Relaxed structures: P63/mcm Ti5Si3(0001) on Fm-3m Cu(111)

1 cell of Ti5Si3(0001) on 9 of Cu(111), with [2-1-10] along [10-1]; the film is strained by +1.8% and +1.8% in the plane and −0.7% along its normal. The learned potential PET-MAD placed the film on the substrate, for up to three pairs of terminations. DFT then relaxed up to 6 Å on each side of the interface, with the rest of the substrate held and the rest of the film rigid, and the same atoms of each slab alone.

The interface (54 Cu, 15 Si and 25 Ti atoms), relaxed in r2SCAN+rVV10:
94
Lattice="7.5718 0 0 -3.7859 6.5574 0 0 0 38.4" pbc="T T F"
Cu 1.262 0.724 7.497
Cu 3.786 0.724 7.497
Cu 6.31 0.724 7.497
Cu 0.001 2.909 7.497
Cu 2.524 2.909 7.497
Cu 5.048 2.909 7.497
Cu -1.261 5.095 7.497
Cu 1.262 5.095 7.497
Cu 3.786 5.095 7.497
Cu 0 1.452 9.525
Cu 2.524 1.452 9.525
Cu 5.048 1.452 9.525
Cu -1.262 3.638 9.525
Cu 1.262 3.638 9.525
Cu 3.786 3.638 9.525
Cu -2.524 5.824 9.525
Cu 0 5.824 9.525
Cu 2.524 5.824 9.525
Cu 0.005 0.002 11.558
Cu 2.529 0.002 11.558
Cu 5.053 0.002 11.558
Cu -1.257 2.188 11.558
Cu 1.267 2.188 11.558
Cu 3.791 2.188 11.558
Cu -2.519 4.374 11.558
Cu 0.005 4.374 11.558
Cu 2.529 4.374 11.558
Cu 1.268 0.727 13.619
Cu 3.796 0.745 13.595
Cu 6.318 0.729 13.622
Cu 0.02 2.906 13.595
Cu 2.532 2.914 13.604
Cu 5.061 2.916 13.62
Cu -1.254 5.099 13.611
Cu 1.269 5.106 13.618
Cu 3.78 5.096 13.595
Cu -1.205 3.63 15.636
Cu -2.556 5.795 15.634
Cu -0.004 5.883 15.634
Cu 0.009 1.448 15.688
Cu 2.513 1.468 15.659
Cu 5.065 1.467 15.691
Cu 3.794 3.626 15.659
Cu 1.285 3.659 15.657
Cu 2.52 5.836 15.689
Cu 3.715 2.114 17.745
Cu 1.247 2.295 17.741
Cu -2.417 4.256 17.664
Cu 2.636 4.34 17.746
Cu 0.065 4.52 17.664
Cu -1.406 6.532 17.666
Cu 5.068 0.045 17.775
Cu -1.221 2.158 17.779
Cu 3.753 6.549 17.771
Si 1.045 1.075 19.696
Si 4.874 2.563 19.695
Si 1.675 5.131 19.7
Ti 3.476 0.179 19.883
Ti -0.317 3.485 19.883
Ti 4.437 5.112 19.881
Ti 2.532 2.92 20.725
Ti 6.315 0.738 20.759
Ti 1.594 0.189 22.189
Si 4.037 1.153 22.223
Si 0.246 2.503 22.22
Ti 5.366 3.476 22.188
Ti 0.632 5.103 22.191
Si 3.31 5.112 22.219
Ti 6.317 0.737 23.447
Ti 2.53 2.922 23.436
Ti 3.471 0.188 24.73
Si 1.045 1.124 24.729
Si 4.832 2.537 24.728
Ti -0.308 3.48 24.727
Si 1.718 5.109 24.727
Ti 4.432 5.103 24.728
Ti 6.317 0.738 26
Ti 2.531 2.923 26
Si 4.015 1.12 27.223
Si 0.229 2.54 27.221
Si 3.355 5.108 27.22
Ti 1.583 0.194 27.265
Ti 5.371 3.466 27.264
Ti 0.646 5.108 27.265
Ti 6.319 0.737 28.562
Ti 2.531 2.925 28.563
Ti 3.48 0.189 29.624
Ti -0.308 3.477 29.623
Ti 4.427 5.112 29.623
Si 1.043 1.131 29.862
Si 4.83 2.535 29.863
Si 1.724 5.11 29.868
Ti 6.314 0.746 31.013
Ti 2.529 2.921 31.013

The strained slab of P63/mcm Ti5Si3(0001) alone (15 Si and 25 Ti atoms), relaxed in r2SCAN+rVV10:
40
Lattice="7.5718 0 0 -3.7859 6.5574 0 0 0 25.6" pbc="T T F"
Si 1.082 1.068 7.087
Si 4.869 2.599 7.088
Si 1.651 5.111 7.088
Ti 3.509 0.243 7.246
Ti -0.276 3.421 7.246
Ti 4.368 5.112 7.247
Ti 6.319 0.74 8.171
Ti 2.535 2.925 8.171
Ti 1.593 0.184 9.625
Si 4.034 1.153 9.619
Si 0.249 2.511 9.62
Ti 5.378 3.481 9.626
Ti 0.63 5.111 9.625
Si 3.317 5.111 9.62
Ti 6.319 0.74 10.867
Ti 2.534 2.924 10.868
Si 4.835 2.539 12.149
Ti -0.305 3.482 12.149
Si 1.72 5.111 12.148
Ti 4.434 5.105 12.149
Ti 3.474 0.19 12.151
Si 1.048 1.126 12.15
Ti 6.319 0.74 13.422
Ti 2.534 2.924 13.421
Si 4.017 1.122 14.644
Si 0.231 2.542 14.642
Si 3.357 5.11 14.641
Ti 1.586 0.196 14.686
Ti 5.373 3.468 14.685
Ti 0.648 5.11 14.686
Ti 6.322 0.739 15.983
Ti 2.534 2.927 15.984
Ti 3.482 0.191 17.045
Ti -0.306 3.479 17.044
Ti 4.429 5.114 17.044
Si 1.046 1.133 17.284
Si 4.832 2.537 17.285
Si 1.726 5.112 17.289
Ti 6.316 0.747 18.434
Ti 2.531 2.923 18.434

The interface (54 Cu, 15 Si and 25 Ti atoms), relaxed in r2SCAN+rVV10:
94
Lattice="7.5718 0 0 -3.7859 6.5574 0 0 0 38.4" pbc="T T F"
Cu 1.262 0.724 7.649
Cu 3.786 0.724 7.649
Cu 6.31 0.724 7.649
Cu 0.001 2.909 7.649
Cu 2.524 2.909 7.649
Cu 5.048 2.909 7.649
Cu -1.261 5.095 7.649
Cu 1.262 5.095 7.649
Cu 3.786 5.095 7.649
Cu 0 1.452 9.676
Cu 2.524 1.452 9.676
Cu 5.048 1.452 9.676
Cu -1.262 3.638 9.676
Cu 1.262 3.638 9.676
Cu 3.786 3.638 9.676
Cu -2.524 5.824 9.676
Cu 0 5.824 9.676
Cu 2.524 5.824 9.676
Cu 0.005 0.002 11.709
Cu 2.529 0.002 11.709
Cu 5.053 0.002 11.709
Cu -1.257 2.188 11.709
Cu 1.267 2.188 11.709
Cu 3.791 2.188 11.709
Cu -2.519 4.374 11.709
Cu 0.005 4.374 11.709
Cu 2.529 4.374 11.709
Cu 0.007 2.926 13.714
Cu -1.244 5.099 13.717
Cu 1.261 5.094 13.717
Cu 1.284 0.742 13.791
Cu 6.3 0.733 13.791
Cu 3.796 0.764 13.776
Cu 2.559 2.894 13.781
Cu 5.021 2.897 13.771
Cu 3.8 5.079 13.791
Cu -0.007 1.584 15.743
Cu -1.36 3.593 15.709
Cu 1.356 3.59 15.726
Cu -2.41 5.781 15.75
Cu 2.436 5.757 15.745
Cu 0.013 5.941 15.72
Cu 2.541 1.438 16.056
Cu 5.064 1.478 16.057
Cu 3.766 3.636 16.056
Cu 0 0.012 17.372
Cu -0.016 4.371 17.361
Cu 1.175 2.201 18.03
Cu -2.469 4.438 18.029
Cu 1.291 6.466 18.025
Cu 2.545 0.04 18.399
Cu 3.785 2.181 18.351
Cu 6.261 2.178 18.399
Cu 2.554 4.331 18.388
Ti 0.01 4.358 19.591
Ti 3.791 6.542 19.595
Ti 4.707 0.583 20.674
Ti 1.961 2.169 20.674
Ti 4.71 3.758 20.671
Si -0.752 2.172 20.803
Si 2.279 4.79 20.803
Si -1.507 6.105 20.803
Ti 0.008 4.355 22.032
Ti 3.791 6.542 22.03
Si -2.294 4.742 23.248
Si 1.492 6.155 23.25
Ti 2.851 0.54 23.283
Si 0.822 2.17 23.25
Ti 5.673 2.17 23.283
Ti 2.853 3.799 23.283
Ti 0.006 4.355 24.528
Ti 3.792 6.54 24.528
Ti 4.739 0.54 25.792
Si -0.807 2.17 25.792
Ti 1.907 2.164 25.792
Ti 4.732 3.806 25.794
Si 2.306 4.742 25.793
Si -1.479 6.155 25.792
Ti 0.006 4.356 27.071
Ti 3.793 6.54 27.07
Ti 2.856 0.543 28.283
Si 0.808 2.17 28.322
Ti 5.671 2.169 28.286
Ti 2.854 3.797 28.285
Si -2.286 4.756 28.324
Si 1.5 6.14 28.322
Ti 0.007 4.356 29.751
Ti 3.791 6.542 29.752
Ti 4.719 0.572 30.681
Ti 1.946 2.173 30.681
Ti 4.721 3.775 30.686
Si -0.846 2.171 30.782
Si 2.328 4.709 30.78
Si -1.459 6.191 30.779

The strained slab of P63/mcm Ti5Si3(0001) alone (15 Si and 25 Ti atoms), relaxed in r2SCAN+rVV10:
40
Lattice="7.5718 0 0 -3.7859 6.5574 0 0 0 25.6" pbc="T T F"
Ti 0.006 4.353 7.145
Ti 3.791 6.537 7.145
Si -0.835 2.166 8.253
Si 2.319 4.717 8.255
Si -1.467 6.173 8.255
Ti 4.781 0.453 8.543
Ti 1.813 2.166 8.544
Ti 4.781 3.88 8.544
Ti 0.006 4.353 9.602
Ti 3.793 6.539 9.602
Ti 2.838 0.514 10.879
Ti 5.701 2.167 10.88
Ti 2.839 3.82 10.88
Si 0.825 2.167 10.96
Si -2.296 4.736 10.959
Si 1.49 6.155 10.958
Ti 0.007 4.354 12.171
Ti 3.792 6.539 12.171
Ti 4.74 0.538 13.448
Si -0.806 2.168 13.448
Ti 1.907 2.162 13.449
Si 2.307 4.74 13.45
Si -1.478 6.153 13.449
Ti 4.733 3.804 13.451
Ti 0.007 4.354 14.727
Ti 3.793 6.538 14.727
Ti 2.856 0.541 15.939
Ti 5.672 2.167 15.942
Ti 2.855 3.795 15.941
Si 0.809 2.168 15.978
Si -2.285 4.754 15.981
Si 1.501 6.138 15.978
Ti 0.008 4.354 17.407
Ti 3.792 6.54 17.408
Ti 4.719 0.57 18.338
Ti 1.946 2.171 18.338
Ti 4.721 3.773 18.342
Si -0.845 2.169 18.438
Si 2.329 4.707 18.437
Si -1.458 6.189 18.436

The interface (54 Cu, 15 Si and 25 Ti atoms), relaxed in r2SCAN+rVV10:
94
Lattice="7.5718 0 0 -3.7859 6.5574 0 0 0 38.4" pbc="T T F"
Cu 1.262 0.724 7.274
Cu 3.786 0.724 7.274
Cu 6.31 0.724 7.274
Cu 0.001 2.909 7.274
Cu 2.524 2.909 7.274
Cu 5.048 2.909 7.274
Cu -1.261 5.095 7.274
Cu 1.262 5.095 7.274
Cu 3.786 5.095 7.274
Cu 0 1.452 9.301
Cu 2.524 1.452 9.301
Cu 5.048 1.452 9.301
Cu -1.262 3.638 9.301
Cu 1.262 3.638 9.301
Cu 3.786 3.638 9.301
Cu -2.524 5.824 9.301
Cu 0 5.824 9.301
Cu 2.524 5.824 9.301
Cu 0.005 0.002 11.334
Cu 2.529 0.002 11.334
Cu 5.053 0.002 11.334
Cu -1.257 2.188 11.334
Cu 1.267 2.188 11.334
Cu 3.791 2.188 11.334
Cu -2.519 4.374 11.334
Cu 0.005 4.374 11.334
Cu 2.529 4.374 11.334
Cu 3.753 5.081 13.324
Cu 1.264 0.757 13.355
Cu 3.815 0.751 13.369
Cu 0.009 2.922 13.44
Cu 2.516 2.924 13.372
Cu 5.072 2.918 13.42
Cu -1.247 5.107 13.364
Cu 1.302 5.094 13.377
Cu 6.32 0.71 13.459
Cu -2.673 5.812 15.231
Cu 0.125 5.833 15.319
Cu 2.539 1.517 15.377
Cu 3.751 3.66 15.408
Cu -0.001 1.468 15.515
Cu 5.084 1.487 15.52
Cu -1.243 3.712 15.515
Cu 1.274 3.706 15.523
Cu 2.544 5.827 15.694
Cu -1.363 6.354 16.955
Cu 1.27 2.282 17.45
Cu 4.905 4.461 17.445
Cu 3.857 2.335 17.485
Cu 4.98 0.067 17.624
Cu -1.228 2.302 17.66
Cu 0.009 0.106 17.814
Cu -0.084 4.438 17.756
Cu 2.446 4.432 18.099
Ti 2.656 0.759 18.945
Si 3.495 3.023 19.841
Si 0.496 5.564 19.829
Ti -1.977 4.647 19.935
Ti 5.529 1.366 19.97
Ti 0.75 2.955 19.995
Si 0.43 0.39 20.128
Ti 2.696 5.158 21.044
Ti 2.759 0.858 21.254
Ti 4.629 3.022 22.413
Ti -0.119 4.668 22.414
Si -2.583 5.597 22.402
Si 5.052 0.433 22.462
Ti -0.126 1.407 22.491
Si 1.903 3.046 22.461
Ti 2.724 0.833 23.694
Ti 2.732 5.2 23.698
Si 0.423 0.444 24.972
Ti 5.572 1.38 24.972
Ti 0.823 3.021 24.972
Si 3.539 3.015 24.974
Ti -2.009 4.648 24.974
Si 0.424 5.59 24.972
Ti 2.723 0.83 26.245
Ti 2.725 5.2 26.239
Si 5.045 0.431 27.477
Ti -0.108 1.378 27.502
Si 1.911 3.039 27.477
Ti 4.615 3.01 27.503
Ti -0.117 4.662 27.503
Si -2.569 5.579 27.479
Ti 2.725 0.832 28.763
Ti 2.722 5.199 28.928
Ti 5.559 1.409 29.847
Ti 0.799 3.002 29.845
Ti -1.979 4.643 29.848
Si 0.447 0.455 30.064
Si 3.536 2.99 30.068
Si 0.402 5.608 30.068
Ti 2.718 0.83 31.208

The strained slab of P63/mcm Ti5Si3(0001) alone (15 Si and 25 Ti atoms), relaxed in r2SCAN+rVV10:
40
Lattice="7.5718 0 0 -3.7859 6.5574 0 0 0 25.6" pbc="T T F"
Ti 2.72 0.839 6.549
Si 0.415 0.49 7.656
Si 3.572 3.009 7.658
Si 0.388 5.573 7.657
Ti 5.525 1.35 7.916
Ti 0.875 3.01 7.915
Ti -2.024 4.712 7.917
Ti 2.721 5.21 8.821
Ti 2.72 0.838 8.986
Ti -0.112 1.38 10.239
Ti 4.606 3.019 10.242
Ti -0.119 4.672 10.242
Si 5.033 0.43 10.297
Si 1.919 3.045 10.298
Si -2.576 5.598 10.299
Ti 2.721 0.838 11.517
Ti 2.72 5.209 11.527
Si 0.419 0.452 12.8
Ti 5.568 1.388 12.8
Ti 0.819 3.029 12.8
Si 3.535 3.023 12.802
Ti -2.013 4.656 12.803
Si 0.42 5.598 12.8
Ti 2.719 0.837 14.073
Ti 2.721 5.208 14.068
Si 5.041 0.439 15.305
Ti -0.112 1.386 15.33
Si 1.907 3.047 15.306
Ti 4.611 3.018 15.332
Ti -0.121 4.67 15.331
Si -2.573 5.587 15.307
Ti 2.721 0.84 16.591
Ti 2.718 5.207 16.757
Ti 5.555 1.417 17.675
Ti 0.795 3.01 17.674
Ti -1.983 4.651 17.676
Si 0.443 0.463 17.893
Si 3.532 2.998 17.896
Si 0.398 5.616 17.896
Ti 2.714 0.838 19.036
